Relaxed structures from a DFT study of Sb substituting for Si at the (114)[1-10] symmetric tilt grain boundary in C11b MoSi2

They can include metastable forms and reference structures, such as a clean host or a free molecule. Learned potentials proposed many of the starting structures, and made any amorphous part.

A periodic cell (Mo48SbSi95), relaxed in r2SCAN with the first 24 atoms held:
144
Lattice="6.792 -5.9819 0 6.792 5.9819 0 0 0 24.0344" pbc="T T T"
Si 7.597 -3.349 0.242
Si 5.333 2.633 0.242
Si 9.861 2.633 0.242
Mo 2.32 -0.952 0.492
Mo 6.848 -0.952 0.492
Mo 11.376 -0.952 0.492
Si 2.655 1.518 0.981
Si 7.183 1.518 0.981
Si 11.711 1.518 0.981
Si 4.716 -1.73 1.651
Si 9.244 -1.73 1.651
Si 6.98 4.252 1.651
Si 2.054 0.121 22.04
Si 6.582 0.121 22.04
Si 11.11 0.121 22.04
Si 6.552 -2.538 22.349
Si 4.288 3.444 22.349
Si 8.816 3.444 22.349
Mo 6.556 -5.119 22.925
Mo 4.292 0.863 22.925
Mo 8.82 0.863 22.925
Si 4.53 -1.563 23.307
Si 9.058 -1.563 23.307
Si 6.794 4.419 23.307
Mo 7.029 -5.203 2.053
Mo 4.765 0.779 2.053
Mo 9.294 0.779 2.054
Si 6.956 -2.636 2.548
Si 4.692 3.347 2.55
Si 9.22 3.347 2.551
Si 2.469 -0.05 3
Si 11.526 -0.05 2.999
Si 6.997 -0.049 2.999
Mo 4.718 -3.476 3.501
Mo 9.246 -3.476 3.501
Mo 6.982 2.507 3.502
Si 4.718 -0.901 4.039
Si 9.247 -0.901 4.038
Si 6.983 5.081 4.041
Si 6.977 -4.332 4.475
Si 4.713 1.651 4.476
Si 9.242 1.652 4.478
Mo 2.456 -1.768 4.979
Mo 6.982 -1.77 4.973
Mo 11.512 -1.769 4.976
Si 2.446 0.788 5.488
Si 6.977 0.791 5.489
Si 11.505 0.786 5.488
Si 4.711 -2.622 5.956
Si 9.24 -2.622 5.953
Si 6.976 3.362 5.96
Mo 4.708 -0.053 6.448
Mo 9.24 -0.055 6.448
Mo 0.184 -0.054 6.455
Si 6.966 -3.468 6.972
Si 4.705 2.52 6.981
Si 9.238 2.518 6.989
Si 6.966 -0.894 7.435
Si 2.438 -0.898 7.455
Si 11.5 -0.893 7.452
Mo 2.429 1.645 7.935
Mo 11.492 1.644 7.936
Mo 6.967 1.652 7.938
Si 9.225 -1.75 8.427
Si 4.691 -1.745 8.445
Si 6.959 4.242 8.457
Si 6.951 -5.192 8.896
Si 4.69 0.801 8.872
Si 9.247 0.786 8.888
Mo 6.943 -2.625 9.36
Mo 4.68 3.355 9.375
Mo 9.225 3.357 9.404
Si 6.958 -0.089 9.946
Si 2.425 -0.108 9.99
Si 11.481 -0.113 10.026
Si 4.756 -3.487 10.298
Si 9.147 -3.446 10.303
Si 6.994 2.565 10.309
Mo 9.217 -0.883 10.83
Mo 4.708 -0.838 10.851
Mo 6.988 5.138 10.896
Si 4.552 1.589 11.226
Si 6.872 -4.348 11.309
Si 9.009 1.531 11.267
Si 3.65 -2.65 12.178
Si 6.114 3.361 12.307
Si 9.373 -2.686 12.489
Mo 2.268 0.911 12.499
Mo 6.687 1.006 12.528
Mo 11.269 0.96 12.512
Sb 6.681 -1.719 12.579
Si 1.884 -1.548 13.048
Si 11.159 -1.402 13.113
Si 6.647 -4.296 13.659
Si 4.417 1.686 13.697
Si 8.888 1.692 13.684
Mo 4.326 -0.799 14.072
Mo 8.912 -0.798 14.128
Mo 6.591 5.194 14.125
Si 4.397 -3.341 14.549
Si 6.653 2.617 14.614
Si 8.85 -3.395 14.676
Si 2.125 0.026 15.046
Si 6.605 0.019 15.035
Si 11.136 0.074 15.085
Mo 8.882 3.47 15.544
Mo 6.629 -2.531 15.566
Mo 4.36 3.462 15.581
Si 6.617 -5.088 16.092
Si 4.359 0.888 16.086
Si 8.878 0.899 16.085
Si 4.359 -1.664 16.508
Si 8.886 -1.654 16.54
Si 6.618 4.318 16.543
Mo 2.088 1.752 17.041
Mo 6.612 1.754 17.032
Mo 11.136 1.768 17.025
Si 2.082 -0.798 17.537
Si 6.609 -0.798 17.534
Si 11.139 -0.794 17.548
Si 6.608 -3.359 18
Si 4.346 2.615 18.015
Si 8.873 2.614 18.006
Mo 4.339 0.048 18.501
Mo 8.867 0.05 18.504
Mo 13.396 0.051 18.505
Si 4.337 -2.519 19.029
Si 8.864 -2.523 19.038
Si 6.601 3.46 19.035
Si 2.073 0.89 19.507
Si 6.599 0.892 19.501
Si 11.127 0.898 19.497
Mo 2.071 -1.647 19.99
Mo 6.6 -1.647 19.991
Mo 11.128 -1.646 19.994
Si 6.595 -4.238 20.496
Si 4.332 1.742 20.497
Si 8.86 1.743 20.497
Si 4.325 -0.787 20.934
Si 8.852 -0.786 20.935
Si 6.587 5.196 20.936
Mo 4.337 -3.352 21.433
Mo 8.865 -3.353 21.437
Mo 6.601 2.629 21.435

A periodic cell (Mo48SbSi95), relaxed in r2SCAN with the first 24 atoms held:
144
Lattice="6.792 -5.9819 0 6.792 5.9819 0 0 0 24.0344" pbc="T T T"
Si 7.597 -3.349 0.242
Si 5.333 2.633 0.242
Si 9.861 2.633 0.242
Mo 2.32 -0.952 0.492
Mo 6.848 -0.952 0.492
Mo 11.376 -0.952 0.492
Si 2.655 1.518 0.981
Si 7.183 1.518 0.981
Si 11.711 1.518 0.981
Si 4.716 -1.73 1.651
Si 9.244 -1.73 1.651
Si 6.98 4.252 1.651
Si 2.054 0.121 22.04
Si 6.582 0.121 22.04
Si 11.11 0.121 22.04
Si 6.552 -2.538 22.349
Si 4.288 3.444 22.349
Si 8.816 3.444 22.349
Mo 6.556 -5.119 22.925
Mo 4.292 0.863 22.925
Mo 8.82 0.863 22.925
Si 4.53 -1.563 23.307
Si 9.058 -1.563 23.307
Si 6.794 4.419 23.307
Mo 7.047 -5.205 2.057
Mo 4.783 0.778 2.06
Mo 9.311 0.778 2.059
Si 6.971 -2.639 2.546
Si 4.708 3.344 2.552
Si 9.235 3.344 2.553
Si 2.491 -0.056 3
Si 7.019 -0.054 3.001
Si 11.547 -0.055 3
Mo 4.743 -3.481 3.507
Mo 9.271 -3.481 3.505
Mo 7.007 2.501 3.508
Si 4.748 -0.907 4.043
Si 9.28 -0.907 4.042
Si 7.014 5.073 4.042
Si 7.009 -4.34 4.475
Si 4.744 1.643 4.482
Si 9.274 1.643 4.481
Mo 2.492 -1.778 4.986
Mo 7.019 -1.778 4.976
Mo 11.547 -1.778 4.985
Si 2.486 0.777 5.492
Si 7.018 0.785 5.5
Si 11.547 0.778 5.492
Si 4.75 -2.631 5.962
Si 9.286 -2.633 5.959
Si 7.018 3.347 5.965
Mo 0.23 -0.068 6.457
Mo 4.755 -0.064 6.467
Mo 9.289 -0.065 6.46
Si 7.021 -3.49 6.97
Si 4.765 2.504 6.988
Si 9.279 2.504 6.991
Si 7.022 -0.938 7.403
Si 2.489 -0.912 7.458
Si 11.554 -0.912 7.454
Mo 2.481 1.634 7.945
Mo 11.56 1.637 7.946
Mo 7.022 1.639 7.955
Si 9.3 -1.766 8.449
Si 4.741 -1.765 8.463
Si 7.016 4.225 8.451
Si 7.027 -5.214 8.898
Si 4.682 0.796 8.893
Si 9.385 0.782 8.888
Mo 7.006 -2.69 9.37
Mo 4.754 3.334 9.393
Mo 9.273 3.335 9.397
Si 2.471 -0.123 10.007
Si 11.612 -0.114 10.003
Sb 7.043 -0.131 10.125
Si 9.308 -3.457 10.334
Si 4.773 -3.447 10.348
Si 7.066 2.624 10.363
Mo 4.683 -0.887 10.939
Mo 9.459 -0.915 10.899
Mo 7.056 5.118 10.899
Si 6.821 -4.407 11.291
Si 9.095 1.547 11.309
Si 4.519 1.578 11.305
Si 3.725 -2.657 12.307
Si 8.313 -2.594 12.289
Si 6.001 3.385 12.288
Mo 11.291 0.945 12.51
Mo 2.215 0.957 12.509
Mo 6.637 1.007 12.622
Si 1.871 -1.512 13.024
Si 10.922 -1.519 13.036
Si 6.41 -1.52 13.058
Si 6.61 -4.243 13.671
Si 4.338 1.731 13.691
Si 8.816 1.737 13.692
Mo 4.266 -0.78 14.1
Mo 8.798 -0.769 14.101
Mo 6.532 5.211 14.092
Si 4.344 -3.352 14.597
Si 8.874 -3.341 14.589
Si 6.596 2.653 14.609
Si 2.037 0.059 15.04
Si 11.094 0.061 15.038
Si 6.56 0.062 15.06
Mo 6.575 -2.499 15.539
Mo 4.304 3.49 15.547
Mo 8.841 3.488 15.548
Si 6.572 -5.073 16.078
Si 4.307 0.911 16.085
Si 8.836 0.913 16.084
Si 4.313 -1.645 16.524
Si 8.841 -1.638 16.52
Si 6.575 4.341 16.524
Mo 2.041 1.779 17.02
Mo 6.567 1.779 17.035
Mo 11.098 1.777 17.021
Si 2.046 -0.779 17.535
Si 6.574 -0.78 17.538
Si 11.101 -0.779 17.535
Si 6.575 -3.355 18.005
Si 4.308 2.63 18.006
Si 8.837 2.63 18.005
Mo 4.308 0.062 18.499
Mo 8.836 0.062 18.499
Mo 13.364 0.064 18.497
Si 4.31 -2.51 19.03
Si 8.838 -2.509 19.029
Si 6.574 3.473 19.032
Si 2.047 0.904 19.497
Si 6.575 0.904 19.5
Si 11.103 0.903 19.498
Mo 2.052 -1.638 19.988
Mo 6.58 -1.639 19.988
Mo 11.107 -1.638 19.988
Si 6.58 -4.233 20.495
Si 4.315 1.749 20.496
Si 8.844 1.749 20.496
Si 4.311 -0.782 20.934
Si 8.839 -0.781 20.934
Si 6.575 5.201 20.934
Mo 4.326 -3.348 21.434
Mo 8.854 -3.348 21.433
Mo 6.59 2.633 21.435

A periodic cell (Mo48SbSi95), relaxed in r2SCAN with the first 24 atoms held:
144
Lattice="6.792 -5.9819 0 6.792 5.9819 0 0 0 24.0344" pbc="T T T"
Si 7.597 -3.349 0.242
Si 5.333 2.633 0.242
Si 9.861 2.633 0.242
Mo 2.32 -0.952 0.492
Mo 6.848 -0.952 0.492
Mo 11.376 -0.952 0.492
Si 2.655 1.518 0.981
Si 7.183 1.518 0.981
Si 11.711 1.518 0.981
Si 4.716 -1.73 1.651
Si 9.244 -1.73 1.651
Si 6.98 4.252 1.651
Si 2.054 0.121 22.04
Si 6.582 0.121 22.04
Si 11.11 0.121 22.04
Si 6.552 -2.538 22.349
Si 4.288 3.444 22.349
Si 8.816 3.444 22.349
Mo 6.556 -5.119 22.925
Mo 4.292 0.863 22.925
Mo 8.82 0.863 22.925
Si 4.53 -1.563 23.307
Si 9.058 -1.563 23.307
Si 6.794 4.419 23.307
Mo 7.039 -5.202 2.055
Mo 4.775 0.78 2.056
Mo 9.303 0.78 2.056
Si 6.964 -2.635 2.552
Si 4.7 3.347 2.55
Si 9.228 3.347 2.55
Si 2.481 -0.05 3
Si 7.009 -0.051 3.001
Si 11.536 -0.049 3.002
Mo 4.731 -3.476 3.505
Mo 9.259 -3.476 3.503
Mo 6.995 2.505 3.503
Si 4.735 -0.901 4.042
Si 9.262 -0.901 4.043
Si 6.998 5.081 4.039
Si 6.993 -4.33 4.479
Si 4.729 1.651 4.479
Si 9.257 1.65 4.479
Mo 2.474 -1.771 4.978
Mo 7.001 -1.769 4.982
Mo 11.529 -1.77 4.98
Si 2.469 0.787 5.488
Si 6.997 0.786 5.492
Si 11.523 0.79 5.495
Si 4.732 -2.621 5.963
Si 9.261 -2.622 5.96
Si 6.997 3.358 5.956
Mo 0.205 -0.054 6.448
Mo 4.735 -0.055 6.457
Mo 9.261 -0.055 6.458
Si 6.995 -3.463 6.989
Si 4.733 2.516 6.985
Si 9.259 2.516 6.984
Si 2.468 -0.896 7.447
Si 6.994 -0.898 7.458
Si 11.523 -0.895 7.452
Mo 2.466 1.646 7.936
Mo 6.99 1.642 7.944
Mo 11.517 1.648 7.951
Si 6.988 4.233 8.43
Si 4.727 -1.749 8.458
Si 9.255 -1.743 8.454
Si 6.995 -5.187 8.876
Si 4.736 0.788 8.891
Si 9.256 0.789 8.893
Mo 6.979 -2.627 9.4
Mo 4.721 3.356 9.389
Mo 9.241 3.355 9.377
Si 2.469 -0.114 9.976
Si 6.991 -0.117 10.005
Si 11.494 -0.106 9.996
Si 4.73 -3.423 10.342
Si 9.3 -3.448 10.293
Si 7.028 2.53 10.308
Mo 7.006 5.116 10.828
Mo 4.748 -0.86 10.898
Mo 9.283 -0.858 10.893
Si 6.773 -4.435 11.252
Si 4.533 1.573 11.268
Si 9.068 1.581 11.271
Si 8.252 -2.656 12.208
Si 5.999 3.352 12.234
Si 3.776 -2.601 12.347
Mo 2.239 0.949 12.418
Mo 6.748 0.956 12.496
Mo 11.239 0.963 12.509
Si 8.545 4.409 12.641
Si 6.45 -1.52 12.971
Si 10.922 -1.531 12.97
Si 6.583 -4.246 13.644
Si 4.362 1.729 13.647
Si 8.874 1.728 13.665
Mo 6.495 5.168 14.038
Mo 4.408 -0.777 14.075
Mo 8.821 -0.775 14.068
Si 8.894 -3.258 14.542
Si 4.361 -3.35 14.592
Si 6.633 2.636 14.56
Sb 2.056 0.029 14.976
Si 6.608 0.047 15.029
Si 11.09 0.042 15.018
Mo 6.607 -2.519 15.536
Mo 4.327 3.475 15.525
Mo 8.864 3.412 15.581
Si 6.506 -5.061 16.091
Si 4.417 0.93 16.091
Si 8.857 0.885 16.074
Si 4.35 -1.659 16.522
Si 8.864 -1.654 16.52
Si 6.59 4.317 16.509
Mo 2.063 1.787 17.036
Mo 6.597 1.769 17.022
Mo 11.113 1.765 17.023
Si 6.597 -0.79 17.532
Si 11.118 -0.792 17.529
Si 2.063 -0.828 17.605
Si 6.596 -3.358 18.003
Si 4.324 2.626 18
Si 8.855 2.612 18.007
Mo 4.325 0.054 18.494
Mo 8.853 0.053 18.493
Mo 13.376 0.054 18.49
Si 4.327 -2.519 19.032
Si 8.852 -2.515 19.03
Si 6.585 3.465 19.03
Si 2.059 0.905 19.496
Si 6.59 0.897 19.497
Si 11.113 0.896 19.499
Mo 2.061 -1.645 19.998
Mo 6.588 -1.643 19.984
Mo 11.119 -1.642 19.984
Si 6.587 -4.238 20.496
Si 4.325 1.745 20.495
Si 8.852 1.743 20.498
Si 4.32 -0.784 20.935
Si 8.846 -0.786 20.934
Si 6.579 5.197 20.935
Mo 4.332 -3.352 21.43
Mo 8.86 -3.351 21.43
Mo 6.596 2.631 21.43

A periodic cell (Mo48SbSi95), relaxed in r2SCAN with the first 24 atoms held:
144
Lattice="6.792 -5.9819 0 6.792 5.9819 0 0 0 24.0344" pbc="T T T"
Si 7.597 -3.349 0.242
Si 5.333 2.633 0.242
Si 9.861 2.633 0.242
Mo 2.32 -0.952 0.492
Mo 6.848 -0.952 0.492
Mo 11.376 -0.952 0.492
Si 2.655 1.518 0.981
Si 7.183 1.518 0.981
Si 11.711 1.518 0.981
Si 4.716 -1.73 1.651
Si 9.244 -1.73 1.651
Si 6.98 4.252 1.651
Si 2.054 0.121 22.04
Si 6.582 0.121 22.04
Si 11.11 0.121 22.04
Si 6.552 -2.538 22.349
Si 4.288 3.444 22.349
Si 8.816 3.444 22.349
Mo 6.556 -5.119 22.925
Mo 4.292 0.863 22.925
Mo 8.82 0.863 22.925
Si 4.53 -1.563 23.307
Si 9.058 -1.563 23.307
Si 6.794 4.419 23.307
Mo 7.04 -5.203 2.049
Mo 4.776 0.78 2.051
Mo 9.304 0.78 2.051
Si 6.965 -2.635 2.546
Si 4.7 3.346 2.547
Si 9.228 3.346 2.547
Si 2.482 -0.051 2.997
Si 7.01 -0.051 2.997
Si 11.537 -0.051 2.996
Mo 4.732 -3.478 3.498
Mo 9.261 -3.477 3.499
Mo 6.997 2.504 3.498
Si 4.737 -0.901 4.038
Si 9.265 -0.902 4.038
Si 7 5.077 4.03
Si 6.995 -4.334 4.469
Si 4.732 1.649 4.473
Si 9.259 1.649 4.473
Mo 2.476 -1.772 4.972
Mo 7.004 -1.772 4.968
Mo 11.533 -1.772 4.972
Si 2.472 0.788 5.485
Si 6.999 0.786 5.488
Si 11.527 0.785 5.482
Si 4.734 -2.626 5.952
Si 9.266 -2.624 5.954
Si 7 3.355 5.952
Mo 0.21 -0.061 6.432
Mo 4.734 -0.054 6.449
Mo 9.268 -0.054 6.447
Si 6.999 -3.464 6.963
Si 4.737 2.512 6.976
Si 9.261 2.511 6.975
Si 2.47 -0.898 7.444
Si 7.001 -0.892 7.443
Si 11.525 -0.9 7.446
Mo 2.469 1.64 7.94
Mo 6.996 1.641 7.941
Mo 11.524 1.636 7.937
Si 4.73 -1.731 8.432
Si 9.257 -1.748 8.434
Si 6.989 4.219 8.428
Si 7.007 -5.234 8.823
Si 4.739 0.792 8.892
Si 9.264 0.784 8.891
Mo 6.982 -2.608 9.319
Mo 4.728 3.348 9.367
Mo 9.236 3.353 9.369
Si 2.491 -0.112 9.996
Si 7.007 -0.128 10.008
Si 11.534 -0.145 10.014
Si 4.652 -3.393 10.254
Si 9.323 -3.405 10.324
Si 7.014 2.533 10.328
Mo 7.058 5.056 10.848
Mo 4.768 -0.863 10.897
Mo 9.302 -0.866 10.879
Si 4.576 1.588 11.274
Si 9.042 1.567 11.277
Sb 6.788 -4.345 11.373
Si 3.73 -2.619 12.273
Si 6.07 3.368 12.314
Si 8.512 -2.588 12.405
Mo 2.347 0.929 12.499
Mo 6.732 0.952 12.525
Mo 11.178 0.963 12.587
Si 1.878 -1.523 13.021
Si 6.472 -1.541 12.984
Si 10.962 -1.522 13.013
Si 4.397 1.735 13.673
Si 8.872 1.711 13.683
Si 6.485 -4.305 13.884
Mo 4.313 -0.787 14.085
Mo 8.831 -0.783 14.128
Mo 6.554 5.188 14.131
Si 8.9 -3.387 14.632
Si 4.318 -3.328 14.604
Si 6.634 2.621 14.601
Si 2.073 0.04 15.035
Si 6.585 0.041 15.04
Si 11.101 0.044 15.066
Mo 6.597 -2.51 15.56
Mo 4.333 3.47 15.557
Mo 8.854 3.481 15.553
Si 4.333 0.897 16.082
Si 8.852 0.904 16.092
Si 6.599 -5.116 16.151
Si 4.333 -1.653 16.53
Si 8.863 -1.655 16.539
Si 6.593 4.319 16.538
Mo 2.062 1.763 17.036
Mo 6.587 1.765 17.03
Mo 11.112 1.77 17.042
Si 2.065 -0.791 17.542
Si 6.59 -0.786 17.543
Si 11.115 -0.791 17.549
Si 6.588 -3.358 18.017
Si 4.327 2.619 18.011
Si 8.852 2.62 18.012
Mo 4.322 0.055 18.501
Mo 8.849 0.053 18.506
Mo 13.377 0.05 18.517
Si 4.321 -2.516 19.036
Si 8.851 -2.518 19.038
Si 6.586 3.463 19.037
Si 2.059 0.895 19.507
Si 6.586 0.897 19.503
Si 11.111 0.899 19.506
Mo 2.059 -1.644 19.992
Mo 6.588 -1.644 19.992
Mo 11.116 -1.645 19.993
Si 6.586 -4.237 20.503
Si 4.323 1.745 20.499
Si 8.85 1.745 20.5
Si 4.316 -0.785 20.937
Si 8.845 -0.785 20.938
Si 6.58 5.194 20.943
Mo 4.331 -3.351 21.437
Mo 8.859 -3.352 21.437
Mo 6.595 2.63 21.436

A periodic cell (Mo48SbSi95), relaxed in r2SCAN with the first 24 atoms held:
144
Lattice="6.792 -5.9819 0 6.792 5.9819 0 0 0 24.0344" pbc="T T T"
Si 7.597 -3.349 0.242
Si 5.333 2.633 0.242
Si 9.861 2.633 0.242
Mo 2.32 -0.952 0.492
Mo 6.848 -0.952 0.492
Mo 11.376 -0.952 0.492
Si 2.655 1.518 0.981
Si 7.183 1.518 0.981
Si 11.711 1.518 0.981
Si 4.716 -1.73 1.651
Si 9.244 -1.73 1.651
Si 6.98 4.252 1.651
Si 2.054 0.121 22.04
Si 6.582 0.121 22.04
Si 11.11 0.121 22.04
Si 6.552 -2.538 22.349
Si 4.288 3.444 22.349
Si 8.816 3.444 22.349
Mo 6.556 -5.119 22.925
Mo 4.292 0.863 22.925
Mo 8.82 0.863 22.925
Si 4.53 -1.563 23.307
Si 9.058 -1.563 23.307
Si 6.794 4.419 23.307
Mo 7.051 -5.202 2.053
Mo 4.787 0.78 2.056
Mo 9.315 0.78 2.056
Si 6.974 -2.635 2.55
Si 4.71 3.346 2.549
Si 9.239 3.345 2.55
Si 2.496 -0.053 2.998
Si 7.023 -0.053 2.999
Si 11.551 -0.052 2.999
Mo 4.748 -3.478 3.503
Mo 9.276 -3.479 3.5
Mo 7.012 2.502 3.502
Si 4.755 -0.904 4.042
Si 9.284 -0.903 4.04
Si 7.02 5.074 4.032
Si 7.015 -4.335 4.472
Si 4.751 1.647 4.478
Si 9.278 1.647 4.478
Mo 2.498 -1.775 4.981
Mo 7.026 -1.774 4.978
Mo 11.555 -1.774 4.977
Si 2.498 0.782 5.486
Si 7.023 0.783 5.492
Si 11.552 0.783 5.489
Si 4.761 -2.628 5.962
Si 9.292 -2.627 5.955
Si 7.025 3.351 5.958
Mo 0.24 -0.066 6.438
Mo 4.764 -0.062 6.457
Mo 9.294 -0.058 6.451
Si 7.031 -3.468 6.973
Si 4.766 2.507 6.98
Si 9.294 2.507 6.989
Si 7.029 -0.896 7.449
Si 2.507 -0.909 7.451
Si 11.557 -0.902 7.451
Mo 2.504 1.637 7.933
Mo 7.029 1.638 7.948
Mo 11.559 1.64 7.947
Si 9.299 -1.75 8.433
Si 7.033 4.214 8.441
Si 4.759 -1.758 8.461
Si 7.03 -5.247 8.811
Si 4.777 0.784 8.895
Si 9.307 0.779 8.892
Mo 7.027 -2.633 9.371
Mo 4.76 3.349 9.376
Mo 9.282 3.345 9.407
Si 2.528 -0.127 9.99
Si 7.044 -0.123 10.017
Si 11.581 -0.111 10.037
Si 4.828 -3.471 10.338
Si 9.344 -3.435 10.308
Si 7.029 2.543 10.327
Mo 4.809 -0.872 10.896
Mo 9.353 -0.883 10.86
Mo 7.08 5.097 10.857
Si 7.026 -4.435 11.051
Si 9.005 1.537 11.263
Si 4.57 1.579 11.267
Si 3.661 -2.628 12.182
Si 8.398 -2.581 12.277
Si 6.039 3.384 12.284
Mo 11.093 0.936 12.536
Mo 2.293 0.955 12.456
Mo 6.705 0.98 12.529
Si 1.86 -1.513 13.034
Si 6.436 -1.468 12.969
Si 10.912 -1.542 12.999
Sb 6.572 -4.237 13.562
Si 4.369 1.735 13.661
Si 8.837 1.723 13.667
Mo 4.27 -0.782 14.075
Mo 8.789 -0.782 14.094
Mo 6.504 5.136 14.126
Si 4.232 -3.313 14.609
Si 8.94 -3.325 14.611
Si 6.601 2.619 14.591
Si 2.039 0.041 15.035
Si 6.554 0.046 15.042
Si 11.072 0.051 15.04
Mo 6.567 -2.474 15.577
Mo 4.311 3.476 15.551
Mo 8.821 3.487 15.552
Si 6.557 -5.111 16.139
Si 4.305 0.902 16.074
Si 8.825 0.908 16.082
Si 4.313 -1.642 16.526
Si 8.831 -1.645 16.529
Si 6.565 4.321 16.543
Mo 2.034 1.77 17.017
Mo 6.565 1.771 17.028
Mo 11.088 1.773 17.029
Si 2.042 -0.785 17.538
Si 6.569 -0.783 17.538
Si 11.092 -0.784 17.54
Si 6.567 -3.352 18.009
Si 4.306 2.623 18.007
Si 8.83 2.623 18.011
Mo 4.301 0.061 18.498
Mo 8.833 0.059 18.499
Mo 13.359 0.055 18.513
Si 4.305 -2.513 19.032
Si 8.835 -2.515 19.032
Si 6.569 3.466 19.036
Si 2.044 0.9 19.5
Si 6.571 0.899 19.5
Si 11.097 0.901 19.503
Mo 2.048 -1.641 19.989
Mo 6.577 -1.641 19.99
Mo 11.104 -1.642 19.99
Si 6.577 -4.235 20.5
Si 4.313 1.746 20.497
Si 8.84 1.746 20.498
Si 4.309 -0.783 20.934
Si 8.836 -0.783 20.935
Si 6.571 5.196 20.941
Mo 8.853 -3.35 21.434
Mo 4.324 -3.35 21.435
Mo 6.588 2.631 21.436

A periodic cell (Mo48SbSi95), relaxed in r2SCAN with the first 24 atoms held:
144
Lattice="6.792 -5.9819 0 6.792 5.9819 0 0 0 24.0344" pbc="T T T"
Si 7.597 -3.349 0.242
Si 5.333 2.633 0.242
Si 9.861 2.633 0.242
Mo 2.32 -0.952 0.492
Mo 6.848 -0.952 0.492
Mo 11.376 -0.952 0.492
Si 2.655 1.518 0.981
Si 7.183 1.518 0.981
Si 11.711 1.518 0.981
Si 4.716 -1.73 1.651
Si 9.244 -1.73 1.651
Si 6.98 4.252 1.651
Si 2.054 0.121 22.04
Si 6.582 0.121 22.04
Si 11.11 0.121 22.04
Si 6.552 -2.538 22.349
Si 4.288 3.444 22.349
Si 8.816 3.444 22.349
Mo 6.556 -5.119 22.925
Mo 4.292 0.863 22.925
Mo 8.82 0.863 22.925
Si 4.53 -1.563 23.307
Si 9.058 -1.563 23.307
Si 6.794 4.419 23.307
Mo 7.043 -5.202 2.062
Mo 4.78 0.78 2.062
Mo 9.308 0.781 2.059
Si 6.967 -2.635 2.55
Si 4.707 3.347 2.551
Si 9.232 3.347 2.551
Si 2.487 -0.054 2.998
Si 7.013 -0.051 3.001
Si 11.545 -0.051 3.001
Mo 4.742 -3.475 3.511
Mo 9.266 -3.48 3.497
Mo 6.999 2.507 3.511
Si 4.741 -0.903 4.044
Si 9.271 -0.892 4.04
Si 7.01 5.079 4.044
Si 6.999 -4.334 4.481
Si 4.742 1.648 4.481
Si 9.267 1.656 4.476
Mo 2.484 -1.771 4.99
Mo 7.011 -1.773 4.993
Mo 11.54 -1.773 4.995
Si 2.481 0.771 5.493
Si 7.011 0.792 5.495
Si 11.534 0.792 5.496
Si 9.273 -2.669 5.882
Si 4.742 -2.627 5.969
Si 7.012 3.355 5.97
Mo 9.276 -0.02 6.429
Mo 0.23 -0.056 6.464
Mo 4.737 -0.056 6.463
Si 7 -3.482 7.004
Si 4.757 2.501 7.006
Si 9.274 2.515 6.99
Si 6.91 -0.877 7.44
Si 11.637 -0.877 7.445
Si 2.483 -0.913 7.467
Mo 2.482 1.595 7.969
Mo 7.01 1.636 7.968
Mo 11.535 1.635 7.97
Si 4.728 -1.757 8.481
Sb 9.269 -1.735 8.459
Si 7.024 4.227 8.481
Si 7.012 -5.211 8.925
Si 4.753 0.77 8.924
Si 9.281 0.89 8.952
Mo 6.956 -2.659 9.434
Mo 4.774 3.323 9.444
Mo 9.264 3.354 9.406
Si 2.493 -0.134 10.043
Si 7.007 -0.119 10.052
Si 11.55 -0.122 10.064
Si 4.754 -3.453 10.365
Si 9.307 -3.53 10.42
Si 7.053 2.527 10.353
Mo 4.778 -0.881 10.906
Mo 7.051 5.103 10.909
Mo 9.305 -0.842 10.98
Si 6.784 -4.436 11.311
Si 4.567 1.538 11.319
Si 9.072 1.594 11.338
Si 3.766 -2.619 12.316
Si 8.248 -2.629 12.298
Si 6.003 3.349 12.277
Mo 6.764 0.946 12.52
Mo 2.207 0.95 12.53
Mo 11.263 0.958 12.538
Si 1.873 -1.529 13.012
Si 6.396 -1.518 13.024
Si 10.937 -1.524 13.032
Si 6.607 -4.258 13.69
Si 4.338 1.723 13.694
Si 8.874 1.721 13.705
Mo 4.278 -0.782 14.104
Mo 8.81 -0.784 14.105
Mo 6.542 5.198 14.097
Si 4.358 -3.352 14.601
Si 8.882 -3.35 14.596
Si 6.619 2.633 14.589
Si 2.043 0.045 15.045
Si 6.575 0.048 15.044
Si 11.103 0.047 15.049
Mo 6.586 -2.506 15.547
Mo 4.323 3.476 15.543
Mo 8.849 3.475 15.545
Si 6.582 -5.082 16.085
Si 4.318 0.9 16.085
Si 8.845 0.899 16.09
Si 4.322 -1.651 16.525
Si 8.852 -1.653 16.527
Si 6.588 4.331 16.521
Mo 2.05 1.77 17.024
Mo 6.577 1.77 17.022
Mo 11.106 1.77 17.026
Si 2.054 -0.787 17.536
Si 6.582 -0.787 17.536
Si 11.111 -0.787 17.536
Si 6.581 -3.359 18.006
Si 4.318 2.622 18.005
Si 8.845 2.623 18.005
Mo 4.315 0.056 18.499
Mo 8.843 0.056 18.5
Mo 13.371 0.056 18.499
Si 4.316 -2.515 19.031
Si 8.844 -2.515 19.031
Si 6.58 3.467 19.03
Si 2.052 0.899 19.499
Si 6.58 0.899 19.498
Si 11.109 0.899 19.499
Mo 2.056 -1.643 19.988
Mo 6.584 -1.643 19.988
Mo 11.112 -1.643 19.988
Si 6.583 -4.236 20.496
Si 4.319 1.746 20.496
Si 8.847 1.746 20.496
Si 4.314 -0.784 20.934
Si 8.842 -0.785 20.935
Si 6.578 5.198 20.934
Mo 4.329 -3.351 21.435
Mo 8.856 -3.351 21.434
Mo 6.592 2.631 21.434
